Relaxed surfaces of Fe12CoGe3 (Pm-3m)

Miller indices refer to the conventional cell with roughly a = 5.7 Å. A slab's termination, or an adsorbate's site, needn't be the most stable one. Unless it was free, the lattice is the bulk crystal's, which may come from another functional.

A (110) slab (6 Co, 72 Fe and 18 Ge atoms, net moment 181 μB), relaxed in RPBE with the first 48 atoms held:
96
Lattice="5.7999 8.2024 0 -5.7999 8.2024 0 0 0 24.4084" pbc="T T F"
Ge 0 0 5.562
Ge 0 8.202 5.562
Fe -1.43 2.048 5.815
Fe 1.43 2.048 5.815
Fe 0 4.101 5.844
Fe -1.43 6.154 5.815
Fe 1.43 6.154 5.815
Fe -1.43 10.25 5.815
Fe 1.43 10.25 5.815
Fe 0 12.304 5.844
Fe -1.43 14.357 5.815
Fe 1.43 14.357 5.815
Fe -2.9 4.101 5.923
Fe 2.9 4.101 5.923
Co -2.9 8.202 5.957
Co 2.9 8.202 5.957
Fe -1.43 4.101 7.849
Fe 1.43 4.101 7.849
Fe -4.398 8.202 7.847
Fe -1.402 8.202 7.847
Fe 1.402 8.202 7.847
Fe 4.398 8.202 7.847
Fe -1.43 12.304 7.849
Fe 1.43 12.304 7.849
Fe 0 2.052 7.872
Ge -2.9 6.153 7.88
Fe 0 6.15 7.872
Ge 2.9 6.153 7.88
Ge -2.9 10.252 7.88
Fe 0 10.255 7.872
Ge 2.9 10.252 7.88
Fe 0 14.353 7.872
Fe 0 0 9.921
Fe -1.439 2.035 9.921
Fe 1.439 2.035 9.921
Co -2.9 4.101 9.921
Ge 0 4.101 9.921
Co 2.9 4.101 9.921
Fe -4.361 6.167 9.921
Fe -1.439 6.167 9.921
Fe 1.439 6.167 9.921
Fe 4.361 6.167 9.921
Fe -2.9 8.202 9.921
Fe 0 8.202 9.921
Fe 2.9 8.202 9.921
Fe -1.439 10.238 9.921
Fe 1.439 10.238 9.921
Ge 0 12.304 9.921
Fe -4.374 8.202 11.925
Fe -1.428 8.202 11.911
Fe 1.428 8.202 11.911
Fe 4.374 8.202 11.925
Fe 0 2.049 11.988
Fe -1.437 4.097 11.99
Fe 1.437 4.097 11.99
Ge -2.898 6.148 12.001
Fe 0 6.146 11.981
Ge 2.898 6.148 12
Ge -2.898 10.256 12.001
Fe 0 10.259 11.981
Ge 2.898 10.256 12
Fe -1.437 12.307 11.99
Fe 1.437 12.307 11.99
Fe 0 14.356 11.988
Co -2.883 8.202 13.916
Co 2.884 8.202 13.916
Ge 0 0 13.992
Fe -2.9 4.101 14.009
Fe 0 4.09 14.022
Fe 2.9 4.101 14.009
Ge 0 8.202 13.956
Fe 0 12.315 14.022
Fe -4.339 6.143 14.085
Fe -1.447 6.131 14.074
Fe 1.447 6.131 14.074
Fe 4.339 6.142 14.085
Fe -4.339 10.262 14.085
Fe -1.447 10.274 14.074
Fe 1.447 10.274 14.074
Fe 4.339 10.262 14.085
Fe -1.413 4.076 16.028
Fe 1.413 4.076 16.028
Fe 0 6.151 16.04
Fe -4.246 8.202 15.97
Fe -1.483 8.202 15.975
Fe 1.483 8.202 15.975
Fe 4.246 8.202 15.971
Fe 0 10.254 16.04
Fe -1.413 12.329 16.028
Fe 1.413 12.329 16.028
Fe 0 2.001 16.054
Fe 0 14.404 16.054
Ge -2.864 6.119 16.295
Ge 2.864 6.119 16.295
Ge -2.864 10.285 16.295
Ge 2.864 10.285 16.295
